Relaxed crystal structures

Ag2PbHgTeSe3 (Cm), relaxed in r2SCAN+rVV10:
{"group": "Cm", "cell": {"a": 8.828, "b": 8.658, "c": 7.566, "beta": 124.94}, "sites": [["Ag", "4b", 0, 0.2288, 0], ["Hg", "2a", 0.4601, 0, 0.4771], ["Pb", "2a", 0.9643, 0, 0.4845], ["Te", "2a", 0.3624, 0, 0.7671], ["Se", "2a", 0.8386, 0, 0.7325], ["Se", "4b", 0.3571, 0.2507, 0.2243]]}
